Relaxed structures from a DFT study of C on S's site beside a vacancy of S across the layer in free-standing monolayer 2H-WS2

They can include metastable forms and reference structures, such as a clean host or a free molecule. Learned potentials proposed many of the starting structures, and made any amorphous part.

A slab (CS70W36, charge -2), relaxed in r2SCAN+rVV10:
107
Lattice="19.0199 0 0 -9.5099 16.4717 0 0 0 19" pbc="T T F"
S 6.334 1.831 7.931
S 9.506 1.823 7.916
S 12.673 1.811 7.899
S 15.856 1.771 7.874
S -1.532 4.486 7.926
S 7.926 4.574 7.919
S 11.102 4.568 7.902
S 14.289 4.558 7.901
S -3.148 7.295 7.906
S 0.013 7.288 7.935
S 3.169 7.313 7.93
S 6.34 7.321 7.919
S 9.515 7.323 7.903
S 12.692 7.317 7.897
S -4.752 10.068 7.904
S -1.583 10.055 7.913
S 1.58 10.054 7.922
S 4.748 10.064 7.916
S 7.923 10.075 7.901
S 11.099 10.078 7.897
S -6.35 12.843 7.906
S -3.178 12.817 7.914
S -0.009 12.805 7.919
S 3.156 12.804 7.917
S 6.321 12.814 7.899
S 9.508 12.841 7.901
S 1.572 15.547 7.917
S 4.735 15.544 7.915
S -7.974 15.649 7.926
S -4.775 15.583 7.935
S -1.597 15.557 7.922
S 7.878 15.593 7.873
S 3.13 1.868 7.969
S 1.598 4.516 7.971
S 4.754 4.574 7.955
W 7.902 13.739 9.45
W 3.17 0.038 9.514
W 6.339 0.001 9.494
W 18.918 0.044 9.458
W 17.417 2.638 9.46
W 4.774 2.742 9.515
W 7.932 2.743 9.483
W 11.101 2.738 9.467
W 14.263 2.718 9.45
W -3.137 5.457 9.464
W 0.031 5.468 9.513
W 3.177 5.506 9.515
W 6.353 5.497 9.49
W 9.522 5.491 9.467
W 12.694 5.482 9.456
W -4.742 8.226 9.46
W -1.579 8.222 9.477
W 1.586 8.232 9.493
W 4.757 8.241 9.483
W 7.932 8.246 9.467
W 11.105 8.242 9.457
W -6.342 10.997 9.46
W -3.171 10.98 9.469
W -0.005 10.974 9.48
W 3.163 10.978 9.48
W 6.337 10.99 9.467
W 9.511 10.998 9.455
W -4.763 13.737 9.478
W -1.592 13.724 9.48
W 1.575 13.719 9.482
W 4.741 13.72 9.476
W -7.937 13.773 9.464
W -0.005 16.466 9.481
W 3.157 16.462 9.477
W 6.317 16.458 9.478
W 1.664 2.786 9.64
C 0.041 1.857 10.232
S 9.521 1.829 11.038
S 12.685 1.825 11.032
S 15.861 1.832 11.038
S -1.555 4.505 11.044
S 7.947 4.581 11.04
S 11.112 4.575 11.023
S 14.281 4.558 11.009
S -3.163 7.29 11.027
S 6.356 7.336 11.04
S 9.524 7.329 11.022
S 12.69 7.316 11.016
S -4.761 10.063 11.021
S -1.594 10.057 11.036
S 1.58 10.066 11.047
S 4.761 10.075 11.038
S 7.934 10.081 11.023
S 11.096 10.077 11.015
S -6.363 12.832 11.026
S -3.181 12.807 11.036
S -0.01 12.804 11.042
S 3.161 12.806 11.043
S 6.34 12.818 11.031
S 9.504 12.835 11.008
S 1.576 15.55 11.044
S 4.737 15.546 11.047
S -7.971 15.618 11.043
S -1.586 15.55 11.047
S 7.935 15.566 11.037
S 3.215 1.823 11.127
S 6.364 1.83 11.063
S 1.601 4.614 11.125
S 4.781 4.589 11.066
S -0.003 7.313 11.054
S 3.182 7.339 11.063
S -4.761 15.556 11.055

A slab (CS70W36, charge -2, net moment 2 μB), relaxed in HSE06:
107
Lattice="18.9535 0 0 -9.4768 16.4142 0 0 0 19" pbc="T T F"
S 3.122 1.825 7.933
S 6.312 1.818 7.925
S 9.477 1.82 7.926
S 12.642 1.818 7.925
S 15.831 1.825 7.933
S -1.563 4.527 7.933
S 1.562 4.527 7.933
S 4.726 4.552 7.938
S 7.894 4.556 7.923
S 11.06 4.556 7.924
S 14.227 4.552 7.938
S -3.152 7.292 7.925
S 0 7.284 7.938
S 3.151 7.292 7.925
S 6.313 7.294 7.923
S 9.477 7.295 7.923
S 12.64 7.294 7.923
S -4.736 10.032 7.926
S -1.578 10.029 7.926
S 1.577 10.03 7.926
S 4.735 10.032 7.926
S 7.896 10.035 7.923
S 11.057 10.035 7.923
S -6.317 12.774 7.925
S -3.159 12.769 7.926
S 0 12.766 7.927
S 3.159 12.769 7.926
S 6.316 12.774 7.925
S 9.477 12.781 7.938
S -7.917 15.533 7.933
S -4.748 15.508 7.938
S -1.582 15.501 7.926
S 1.581 15.501 7.926
S 4.748 15.508 7.939
S 7.917 15.533 7.933
W 3.151 0.004 9.5
W 6.32 -0.001 9.487
W 12.633 -0.001 9.488
W 15.802 0.004 9.501
W 4.738 2.721 9.488
W 7.894 2.731 9.481
W 11.059 2.731 9.482
W 14.215 2.721 9.488
W 1.611 2.754 9.535
W 17.342 2.754 9.535
W -3.146 5.478 9.488
W 0 5.462 9.5
W 3.146 5.478 9.488
W 6.316 5.47 9.481
W 9.477 5.468 9.478
W 12.637 5.47 9.481
W -4.734 8.207 9.481
W -1.58 8.209 9.487
W 1.58 8.209 9.487
W 4.733 8.206 9.481
W 7.895 8.208 9.478
W 11.058 8.208 9.478
W -6.316 10.947 9.481
W -3.156 10.944 9.483
W 0 10.943 9.484
W 3.156 10.944 9.483
W 6.316 10.947 9.481
W 9.477 10.945 9.481
W -7.885 13.686 9.488
W -4.737 13.677 9.487
W -1.579 13.678 9.484
W 1.579 13.678 9.484
W 4.737 13.677 9.487
W 7.884 13.686 9.488
W 0 16.41 9.483
W 9.477 16.377 9.535
C 0 1.823 10.194
S 6.319 1.821 11.046
S 9.477 1.822 11.037
S 12.634 1.821 11.046
S 4.735 4.558 11.034
S 7.897 4.558 11.036
S 11.057 4.558 11.036
S 14.218 4.558 11.034
S -3.158 7.298 11.046
S 0 7.296 11.045
S 3.158 7.298 11.046
S 6.316 7.295 11.036
S 9.477 7.295 11.033
S 12.637 7.295 11.036
S -4.737 10.031 11.037
S -1.579 10.033 11.042
S 1.579 10.033 11.042
S 4.737 10.031 11.037
S 7.896 10.032 11.036
S 11.057 10.032 11.036
S -6.315 12.766 11.046
S -3.157 12.766 11.043
S 0 12.766 11.041
S 3.157 12.766 11.043
S 6.315 12.766 11.046
S 9.477 12.77 11.034
S -4.738 15.502 11.045
S -1.578 15.501 11.043
S 1.578 15.501 11.043
S 4.738 15.502 11.046
S 3.158 1.818 11.077
S 15.796 1.818 11.077
S -1.574 4.561 11.077
S 1.573 4.561 11.077
S -7.893 15.506 11.077
S 7.893 15.506 11.077

A slab (CS70W36, charge +2), relaxed in HSE06:
107
Lattice="18.9535 0 0 -9.4768 16.4142 0 0 0 19" pbc="T T F"
S 9.474 1.823 7.946
S 12.644 1.833 7.947
S -1.58 4.597 7.907
S 7.888 4.554 7.944
S 11.046 4.555 7.939
S 14.203 4.574 7.938
S -3.165 7.316 7.935
S 6.31 7.287 7.942
S 9.468 7.286 7.934
S 12.628 7.297 7.932
S -4.733 10.032 7.933
S -1.573 10.037 7.942
S 1.584 10.034 7.948
S 4.736 10.028 7.942
S 7.889 10.017 7.934
S 11.057 10.016 7.929
S -6.301 12.745 7.927
S 9.482 12.738 7.927
S -3.151 12.77 7.941
S 0.008 12.773 7.948
S 3.168 12.774 7.95
S 6.323 12.761 7.937
S -7.861 15.475 7.892
S -1.578 15.508 7.95
S 7.921 15.522 7.935
S 3.098 1.839 7.965
S 6.307 1.824 7.952
S 15.853 1.843 7.964
S 1.567 4.529 7.955
S 4.726 4.554 7.96
S 0.005 7.29 7.956
S 3.156 7.294 7.951
S -4.742 15.511 7.951
S 1.591 15.51 7.952
S 4.753 15.512 7.954
W 6.317 0.004 9.509
W 9.481 0.004 9.508
W 12.651 0.014 9.51
W 15.807 0 9.516
W 4.724 2.722 9.515
W 7.894 2.734 9.507
W 11.055 2.737 9.504
W 14.226 2.75 9.502
W 1.578 2.775 9.55
W -1.597 2.882 9.519
W -0.017 5.451 9.512
W 3.147 5.476 9.516
W 6.313 5.468 9.507
W 9.47 5.468 9.5
W 12.625 5.477 9.495
W 15.772 5.496 9.494
W -1.582 8.216 9.503
W 1.584 8.213 9.51
W 4.738 8.207 9.506
W 7.893 8.198 9.498
W 11.048 8.2 9.493
W 14.207 8.214 9.495
W -3.158 10.945 9.499
W 0.004 10.948 9.506
W 3.165 10.946 9.506
W 6.318 10.938 9.498
W 9.477 10.924 9.488
W 12.638 10.931 9.491
W 11.066 13.642 9.481
W -4.737 13.673 9.498
W -1.576 13.682 9.506
W 1.587 13.684 9.508
W 4.758 13.682 9.506
W 7.91 13.668 9.489
W -9.394 16.297 9.482
W -6.348 16.403 9.505
C -0.099 1.736 9.941
S 9.486 12.74 11.045
S 3.116 1.828 11.073
S 6.316 1.824 11.07
S 9.478 1.826 11.067
S 12.645 1.841 11.065
S 15.836 1.851 11.064
S 1.572 4.547 11.091
S -1.608 4.59 11.108
S 4.736 4.558 11.065
S 7.894 4.558 11.065
S 11.049 4.561 11.06
S 14.201 4.579 11.057
S -3.171 7.314 11.059
S -0.003 7.295 11.062
S 3.161 7.304 11.07
S 6.318 7.293 11.064
S 9.472 7.291 11.058
S 12.627 7.299 11.055
S -4.74 10.031 11.057
S -1.579 10.037 11.063
S 1.583 10.039 11.067
S 4.743 10.032 11.064
S 7.897 10.021 11.055
S 11.056 10.019 11.052
S -6.314 12.748 11.054
S -3.159 12.767 11.061
S 0.005 12.771 11.066
S 3.171 12.772 11.065
S 6.338 12.762 11.06
S -7.903 15.462 11.087
S -4.749 15.499 11.058
S -1.577 15.504 11.067
S 1.59 15.51 11.066
S 4.752 15.506 11.068
S 7.944 15.507 11.062

A slab (CS70W36, charge +1, net moment 1 μB), relaxed in HSE06:
107
Lattice="18.9535 0 0 -9.4768 16.4142 0 0 0 19" pbc="T T F"
S 3.119 1.825 7.943
S 6.313 1.821 7.939
S 9.476 1.821 7.939
S 12.641 1.826 7.937
S 15.835 1.828 7.944
S 1.562 4.529 7.942
S -1.57 4.567 7.918
S 4.731 4.556 7.942
S 7.893 4.556 7.933
S 11.052 4.556 7.931
S 14.211 4.565 7.932
S -3.159 7.305 7.931
S 0.002 7.284 7.949
S 3.155 7.293 7.939
S 6.313 7.292 7.933
S 9.472 7.292 7.929
S 12.633 7.297 7.928
S -4.735 10.033 7.933
S -1.575 10.032 7.941
S 1.581 10.03 7.944
S 4.736 10.031 7.938
S 7.892 10.027 7.931
S 11.057 10.026 7.928
S -6.309 12.76 7.93
S -3.156 12.77 7.941
S 0.004 12.769 7.945
S 3.165 12.772 7.946
S 6.321 12.769 7.936
S 9.479 12.758 7.931
S -7.886 15.506 7.917
S -4.747 15.51 7.949
S -1.58 15.504 7.945
S 1.587 15.505 7.946
S 7.919 15.532 7.941
S 4.752 15.51 7.95
W 3.134 0.001 9.505
W 6.316 0.004 9.503
W 9.479 0.002 9.501
W 12.645 0.009 9.503
W 15.808 0.006 9.512
W 1.59 2.747 9.522
W 4.731 2.726 9.497
W 7.894 2.735 9.496
W 11.057 2.736 9.495
W 14.222 2.738 9.491
W -1.6 2.804 9.508
W -0.01 5.449 9.505
W -3.166 5.483 9.486
W 3.148 5.472 9.497
W 6.316 5.47 9.493
W 9.473 5.47 9.49
W 12.63 5.475 9.488
W -4.741 8.209 9.49
W -1.582 8.207 9.498
W 1.582 8.204 9.502
W 4.737 8.205 9.496
W 7.895 8.204 9.49
W 11.053 8.205 9.487
W -6.317 10.94 9.49
W -3.158 10.943 9.497
W 0.002 10.943 9.502
W 3.162 10.944 9.501
W 6.319 10.943 9.494
W 9.477 10.935 9.487
W -7.891 13.666 9.485
W -4.74 13.677 9.498
W -1.578 13.68 9.502
W 1.584 13.681 9.504
W 4.751 13.682 9.503
W 7.903 13.681 9.49
W -9.432 16.358 9.505
C -0.055 1.787 10.105
S 4.736 4.558 11.048
S 11.053 4.562 11.049
S 14.209 4.569 11.044
S 9.474 7.293 11.048
S 12.631 7.297 11.048
S 7.898 10.026 11.049
S 11.055 10.025 11.047
S 9.482 12.755 11.043
S 3.128 1.838 11.069
S 6.316 1.827 11.059
S 9.477 1.827 11.056
S 12.643 1.836 11.057
S 15.827 1.85 11.068
S 1.578 4.529 11.071
S -1.598 4.553 11.083
S 7.896 4.56 11.052
S -3.166 7.299 11.053
S -0.003 7.287 11.056
S 3.161 7.293 11.059
S 6.318 7.293 11.052
S -4.741 10.03 11.052
S -1.58 10.03 11.058
S 1.582 10.031 11.06
S 4.742 10.03 11.056
S -6.319 12.758 11.053
S -3.16 12.767 11.058
S 0.002 12.768 11.061
S 3.167 12.769 11.06
S 6.332 12.766 11.057
S -7.914 15.488 11.081
S -4.747 15.504 11.056
S -1.579 15.505 11.06
S 1.586 15.508 11.06
S 4.748 15.507 11.063
S 7.937 15.514 11.068

A slab (CS70W36, charge +2), relaxed in rev-vdW-DF2:
107
Lattice="19.0394 0 0 -9.5197 16.4886 0 0 0 19" pbc="T T F"
S 3.102 1.848 7.942
S 6.333 1.838 7.927
S 9.52 1.83 7.919
S 12.707 1.838 7.927
S 15.938 1.848 7.942
S -1.578 4.584 7.908
S 1.578 4.584 7.909
S 4.759 4.582 7.925
S 7.932 4.574 7.917
S 11.108 4.574 7.917
S 14.281 4.583 7.925
S -3.173 7.337 7.919
S 0 7.323 7.931
S 3.174 7.337 7.919
S 6.348 7.326 7.912
S 9.52 7.317 7.908
S 12.692 7.326 7.912
S -4.757 10.075 7.911
S -1.587 10.083 7.919
S 1.587 10.083 7.919
S 4.758 10.075 7.911
S 7.928 10.063 7.906
S 11.112 10.064 7.906
S -6.342 12.814 7.905
S -3.173 12.832 7.92
S 0 12.83 7.921
S 3.174 12.832 7.92
S 6.343 12.814 7.905
S 9.52 12.801 7.903
S -7.924 15.576 7.892
S -4.769 15.581 7.926
S -1.593 15.58 7.926
S 1.594 15.58 7.926
S 4.77 15.581 7.926
S 7.925 15.576 7.892
W 6.336 0.009 9.502
W 9.52 0.004 9.5
W 12.704 0.01 9.502
W 4.736 2.742 9.502
W 7.935 2.746 9.498
W 11.105 2.746 9.498
W 14.303 2.742 9.502
W -1.574 2.836 9.529
W 1.574 2.835 9.529
W -3.178 5.507 9.496
W 0 5.473 9.503
W 3.179 5.507 9.496
W 6.349 5.499 9.493
W 9.52 5.493 9.492
W 12.691 5.499 9.493
W -4.763 8.248 9.492
W 4.764 8.247 9.492
W 7.938 8.236 9.487
W 11.101 8.236 9.487
W -1.589 8.254 9.498
W 1.589 8.254 9.498
W -6.345 10.987 9.487
W -3.178 10.995 9.494
W 0 10.997 9.498
W 3.179 10.995 9.494
W 6.346 10.987 9.486
W 9.52 10.974 9.48
W -4.771 13.739 9.494
W -1.586 13.746 9.499
W 1.587 13.746 9.499
W 4.772 13.739 9.493
W 7.933 13.726 9.475
W 11.108 13.726 9.475
W 9.521 16.378 9.475
W -6.367 16.484 9.505
W 6.367 16.484 9.505
C -0.001 1.736 10.037
S 3.12 1.847 11.076
S 6.339 1.842 11.076
S 9.52 1.832 11.079
S 12.701 1.842 11.076
S 15.92 1.847 11.076
S -1.594 4.588 11.108
S 1.594 4.587 11.108
S 4.764 4.586 11.069
S 7.934 4.579 11.072
S 11.106 4.579 11.072
S 14.275 4.586 11.069
S -3.179 7.342 11.071
S 0 7.326 11.071
S 3.179 7.342 11.071
S 6.352 7.33 11.069
S 9.52 7.322 11.07
S 12.688 7.33 11.069
S -4.764 10.078 11.07
S -1.589 10.085 11.074
S 1.589 10.085 11.074
S 4.765 10.078 11.07
S 7.933 10.068 11.062
S 11.107 10.068 11.062
S -6.357 12.816 11.067
S -3.179 12.829 11.071
S 0 12.827 11.077
S 3.179 12.829 11.071
S 6.358 12.817 11.067
S 9.52 12.803 11.05
S -7.961 15.56 11.086
S -4.772 15.57 11.075
S -1.592 15.578 11.076
S 1.592 15.578 11.075
S 4.773 15.57 11.074
S 7.962 15.56 11.086

A slab (CS70W36, charge +1, net moment 1 μB), relaxed in rev-vdW-DF2:
107
Lattice="19.0394 0 0 -9.5197 16.4886 0 0 0 19" pbc="T T F"
S 3.131 1.832 7.919
S 6.341 1.831 7.918
S 9.519 1.829 7.918
S 12.7 1.833 7.918
S 15.912 1.832 7.925
S -1.573 4.573 7.908
S 1.57 4.558 7.913
S 4.756 4.578 7.918
S 7.931 4.577 7.913
S 11.106 4.576 7.912
S 14.279 4.581 7.915
S -3.171 7.333 7.912
S 0.001 7.317 7.927
S 3.17 7.329 7.915
S 6.344 7.328 7.912
S 9.517 7.325 7.909
S 12.692 7.33 7.91
S -4.758 10.077 7.914
S -1.584 10.078 7.921
S 1.588 10.076 7.922
S 4.757 10.077 7.916
S 7.929 10.075 7.911
S 11.109 10.073 7.909
S -6.343 12.824 7.911
S -3.172 12.828 7.922
S 0.001 12.826 7.924
S 3.177 12.831 7.925
S 6.349 12.827 7.915
S 9.52 12.82 7.913
S -7.934 15.59 7.909
S -4.771 15.58 7.927
S -1.589 15.576 7.924
S 1.594 15.575 7.926
S 4.773 15.58 7.93
S 7.947 15.603 7.919
W 3.151 0.006 9.503
W 6.341 0.006 9.499
W 9.522 0.002 9.498
W 12.701 0.009 9.5
W 15.882 0.007 9.51
W 4.749 2.739 9.489
W 7.932 2.747 9.493
W 11.106 2.747 9.492
W 14.292 2.743 9.49
W -1.596 2.79 9.51
W 1.589 2.766 9.507
W -3.174 5.501 9.484
W -0.003 5.472 9.5
W 3.165 5.497 9.487
W 6.346 5.497 9.487
W 9.519 5.495 9.487
W 12.691 5.499 9.486
W -4.759 8.244 9.489
W -1.588 8.244 9.495
W 1.589 8.242 9.497
W 4.759 8.243 9.491
W 7.933 8.243 9.487
W 11.103 8.242 9.486
W -6.346 10.993 9.488
W -3.175 10.993 9.495
W 0.002 10.992 9.499
W 3.176 10.994 9.497
W 6.346 10.993 9.491
W 9.521 10.986 9.485
W -7.931 13.737 9.483
W -4.764 13.741 9.496
W -1.586 13.744 9.5
W 1.588 13.743 9.501
W 4.771 13.742 9.499
W 7.934 13.747 9.487
W 9.538 16.446 9.508
C -0.024 1.8 10.167
S 6.341 1.838 11.071
S 9.519 1.835 11.071
S 12.7 1.843 11.072
S 3.136 1.85 11.078
S 15.902 1.853 11.084
S 1.588 4.55 11.082
S -1.595 4.564 11.091
S 4.758 4.58 11.058
S 7.932 4.582 11.065
S 11.106 4.581 11.064
S 14.277 4.584 11.058
S -3.176 7.328 11.068
S -0.001 7.318 11.069
S 3.175 7.325 11.069
S 6.348 7.327 11.065
S 9.518 7.326 11.063
S 12.69 7.329 11.063
S -4.763 10.075 11.067
S -1.588 10.076 11.072
S 1.589 10.075 11.073
S 4.763 10.075 11.069
S 7.934 10.074 11.063
S 11.106 10.072 11.062
S -6.352 12.822 11.068
S -3.175 12.825 11.072
S 0 12.825 11.076
S 3.179 12.827 11.074
S 6.358 12.824 11.071
S 9.521 12.817 11.057
S -7.955 15.572 11.092
S -4.77 15.575 11.072
S -1.589 15.577 11.074
S 1.592 15.577 11.075
S 4.768 15.575 11.077
S 7.965 15.583 11.089

A slab (CS70W36), relaxed in rev-vdW-DF2:
107
Lattice="19.0394 0 0 -9.5197 16.4886 0 0 0 19" pbc="T T F"
S 3.141 1.828 7.92
S 6.343 1.828 7.917
S 9.519 1.829 7.921
S 12.696 1.828 7.915
S 15.899 1.828 7.918
S -1.567 4.554 7.919
S 1.567 4.554 7.92
S 4.756 4.578 7.919
S 7.932 4.577 7.914
S 11.107 4.577 7.914
S 14.283 4.578 7.917
S -3.168 7.327 7.916
S 0 7.312 7.932
S 3.168 7.327 7.917
S 6.343 7.329 7.914
S 9.52 7.328 7.914
S 12.696 7.329 7.914
S -4.757 10.078 7.922
S -1.585 10.073 7.927
S 1.585 10.073 7.927
S 4.757 10.077 7.922
S 7.931 10.078 7.914
S 11.108 10.078 7.914
S -6.345 12.829 7.917
S -3.175 12.827 7.928
S 0 12.824 7.93
S 3.175 12.827 7.926
S 6.345 12.829 7.916
S 9.52 12.829 7.918
S -7.945 15.603 7.92
S -4.774 15.58 7.933
S -1.59 15.572 7.927
S 1.59 15.572 7.926
S 4.774 15.58 7.931
S 7.946 15.602 7.919
W 3.152 0.012 9.508
W 6.342 0.004 9.501
W 9.52 -0.001 9.5
W 12.697 0.004 9.499
W 15.888 0.013 9.506
W 4.755 2.74 9.488
W 7.929 2.747 9.493
W 11.111 2.747 9.492
W 14.285 2.74 9.486
W 17.449 2.75 9.507
W 1.591 2.75 9.509
W -3.164 5.495 9.486
W 0 5.47 9.507
W 3.164 5.496 9.488
W 6.346 5.496 9.489
W 9.52 5.495 9.488
W 12.693 5.496 9.487
W -4.757 8.241 9.493
W -1.588 8.238 9.5
W 1.588 8.238 9.501
W 4.757 8.241 9.493
W 7.932 8.245 9.488
W 11.108 8.245 9.488
W -6.348 10.996 9.493
W -3.173 10.992 9.5
W 0 10.989 9.503
W 3.173 10.992 9.5
W 6.348 10.996 9.493
W 9.52 10.992 9.488
W -7.928 13.748 9.488
W -4.766 13.742 9.501
W -1.589 13.742 9.504
W 1.589 13.742 9.503
W 4.766 13.742 9.499
W 7.928 13.748 9.487
W 9.52 16.483 9.509
C 0 1.831 10.232
S 6.341 1.837 11.073
S 9.52 1.836 11.069
S 12.7 1.837 11.071
S 3.143 1.853 11.086
S 15.896 1.853 11.084
S -1.59 4.542 11.084
S 1.589 4.543 11.086
S 4.757 4.579 11.057
S 7.932 4.582 11.065
S 11.107 4.581 11.064
S 14.282 4.578 11.056
S -3.175 7.319 11.072
S 0 7.316 11.073
S 3.175 7.32 11.073
S 6.347 7.327 11.065
S 9.52 7.328 11.062
S 12.692 7.326 11.064
S -4.763 10.074 11.069
S -1.588 10.071 11.076
S 1.588 10.072 11.076
S 4.763 10.075 11.069
S 7.935 10.077 11.065
S 11.104 10.076 11.065
S -6.354 12.827 11.073
S -3.178 12.825 11.077
S 0 12.824 11.077
S 3.178 12.825 11.075
S 6.354 12.827 11.072
S 9.519 12.827 11.057
S -7.966 15.588 11.086
S -4.77 15.578 11.074
S -1.589 15.576 11.076
S 1.59 15.576 11.075
S 4.77 15.578 11.072
S 7.965 15.588 11.085

A slab (CS70W36, charge -1, net moment 1 μB), relaxed in rev-vdW-DF2:
107
Lattice="19.0394 0 0 -9.5197 16.4886 0 0 0 19" pbc="T T F"
S 3.161 1.817 7.906
S 6.35 1.824 7.909
S 9.52 1.826 7.914
S 12.69 1.826 7.912
S 15.881 1.826 7.914
S -1.58 4.525 7.928
S 1.573 4.521 7.924
S 4.754 4.571 7.917
S 7.932 4.576 7.906
S 11.107 4.576 7.908
S 14.284 4.573 7.922
S -3.168 7.318 7.909
S -0.001 7.302 7.921
S 3.166 7.316 7.907
S 6.343 7.326 7.903
S 9.52 7.329 7.902
S 12.696 7.327 7.905
S -4.757 10.077 7.907
S -1.584 10.069 7.911
S 1.585 10.069 7.909
S 4.757 10.077 7.905
S 7.931 10.083 7.896
S 11.109 10.083 7.897
S -6.342 12.837 7.898
S -3.171 12.825 7.912
S 0.001 12.822 7.915
S 3.173 12.827 7.911
S 6.345 12.839 7.898
S 9.52 12.844 7.897
S -7.933 15.624 7.898
S -4.763 15.579 7.921
S -1.586 15.57 7.916
S 1.588 15.571 7.916
S 4.767 15.582 7.922
S 7.943 15.629 7.902
W 0.01 0.04 9.474
W 3.171 0.012 9.499
W 6.35 -0.001 9.493
W 12.69 0 9.494
W 15.871 0.016 9.501
W 1.637 2.723 9.526
W 4.769 2.732 9.485
W 7.933 2.745 9.485
W 11.106 2.745 9.487
W 14.268 2.734 9.491
W 17.394 2.738 9.542
W -3.166 5.495 9.492
W -0.002 5.468 9.5
W 3.163 5.49 9.487
W 6.347 5.495 9.48
W 9.519 5.496 9.479
W 12.69 5.497 9.483
W -4.757 8.243 9.481
W -1.588 8.237 9.487
W 1.587 8.236 9.485
W 4.756 8.242 9.478
W 7.931 8.25 9.473
W 11.107 8.25 9.474
W -6.347 11.003 9.475
W -3.171 10.991 9.483
W 0.001 10.987 9.486
W 3.172 10.991 9.482
W 6.348 11.003 9.473
W 9.52 11.003 9.467
W -4.76 13.741 9.486
W -1.586 13.738 9.49
W 1.588 13.738 9.489
W 4.762 13.743 9.485
W -7.927 13.762 9.465
W 7.93 13.765 9.465
W 0 16.484 9.491
C -0.005 1.864 10.225
S 9.518 7.335 11.047
S 4.765 10.078 11.05
S 7.936 10.086 11.044
S 11.102 10.086 11.045
S 9.52 12.841 11.031
S 3.178 1.838 11.095
S 6.353 1.831 11.068
S 9.519 1.831 11.062
S 12.684 1.83 11.071
S 15.855 1.835 11.104
S -1.582 4.567 11.093
S 1.579 4.556 11.084
S 4.76 4.579 11.052
S 7.933 4.583 11.055
S 11.103 4.583 11.057
S 14.276 4.581 11.058
S -3.176 7.327 11.064
S 0.001 7.315 11.059
S 3.174 7.322 11.06
S 6.348 7.332 11.05
S 12.69 7.333 11.053
S -4.765 10.08 11.052
S -1.587 10.071 11.06
S 1.589 10.07 11.058
S -6.358 12.835 11.053
S -3.175 12.821 11.061
S 0.001 12.818 11.062
S 3.177 12.821 11.06
S 6.36 12.836 11.052
S -7.971 15.602 11.06
S -4.76 15.57 11.067
S -1.585 15.568 11.067
S 1.586 15.568 11.067
S 4.763 15.57 11.066
S 7.974 15.606 11.059

A slab (CS70W36, charge -2, net moment 2 μB), relaxed in rev-vdW-DF2:
107
Lattice="19.0394 0 0 -9.5197 16.4886 0 0 0 19" pbc="T T F"
S 3.134 1.83 7.914
S 6.34 1.824 7.91
S 9.52 1.827 7.912
S 12.699 1.824 7.91
S 15.906 1.83 7.915
S -1.565 4.547 7.915
S 1.565 4.547 7.914
S 4.746 4.572 7.921
S 7.929 4.576 7.908
S 11.111 4.576 7.908
S 14.294 4.572 7.922
S -3.164 7.327 7.91
S 0 7.315 7.926
S 3.164 7.327 7.91
S 6.341 7.327 7.908
S 9.52 7.328 7.908
S 12.699 7.327 7.909
S -4.756 10.079 7.913
S -1.584 10.076 7.915
S 1.584 10.076 7.915
S 4.756 10.079 7.912
S 7.932 10.082 7.908
S 11.108 10.082 7.908
S -6.343 12.834 7.91
S -3.172 12.827 7.914
S 0 12.824 7.917
S 3.172 12.827 7.915
S 6.343 12.834 7.91
S 9.52 12.841 7.921
S -7.951 15.608 7.914
S -4.771 15.579 7.926
S -1.588 15.57 7.914
S 1.588 15.57 7.914
S 4.771 15.579 7.926
S 7.951 15.608 7.915
W 3.162 0.006 9.504
W 15.877 0.006 9.504
W 4.756 2.732 9.487
W 7.93 2.743 9.484
W 11.11 2.743 9.484
W 14.284 2.732 9.488
W 1.615 2.765 9.527
W 17.425 2.764 9.528
W -3.157 5.501 9.488
W 0 5.483 9.504
W 3.157 5.501 9.487
W 6.343 5.494 9.482
W 9.52 5.493 9.48
W 12.697 5.494 9.483
W -4.754 8.244 9.484
W -1.586 8.247 9.492
W 1.586 8.247 9.492
W 4.754 8.244 9.484
W 7.93 8.246 9.48
W 11.109 8.246 9.48
W -6.344 10.998 9.484
W -3.17 10.994 9.488
W 0 10.992 9.491
W 3.17 10.995 9.488
W 6.344 10.998 9.484
W 9.52 10.997 9.482
W -4.757 13.74 9.492
W -1.587 13.741 9.491
W 1.587 13.741 9.491
W 4.757 13.74 9.492
W -7.921 13.752 9.487
W 7.921 13.752 9.487
W -3.171 16.487 9.492
W 0 16.485 9.488
W 3.171 16.486 9.492
W 9.52 16.456 9.528
C 0.001 1.832 10.204
S 3.164 1.83 11.092
S 6.345 1.832 11.065
S 9.52 1.832 11.058
S 12.695 1.831 11.066
S 15.875 1.83 11.092
S -1.58 4.573 11.092
S 1.581 4.573 11.092
S 4.754 4.577 11.051
S 7.931 4.579 11.054
S 11.108 4.579 11.055
S 14.285 4.577 11.052
S -3.172 7.327 11.066
S 0 7.326 11.067
S 3.172 7.327 11.065
S 6.345 7.327 11.054
S 9.52 7.328 11.051
S 12.695 7.327 11.055
S -4.76 10.076 11.058
S -1.587 10.078 11.066
S 1.587 10.078 11.066
S 4.76 10.076 11.058
S 7.933 10.078 11.054
S 11.106 10.078 11.054
S -6.347 12.827 11.065
S -3.172 12.824 11.065
S 0 12.825 11.065
S 3.172 12.824 11.066
S 6.347 12.826 11.066
S 9.52 12.831 11.052
S -7.936 15.582 11.092
S -4.762 15.574 11.067
S -1.585 15.572 11.065
S 1.585 15.572 11.066
S 4.762 15.574 11.067
S 7.937 15.581 11.092
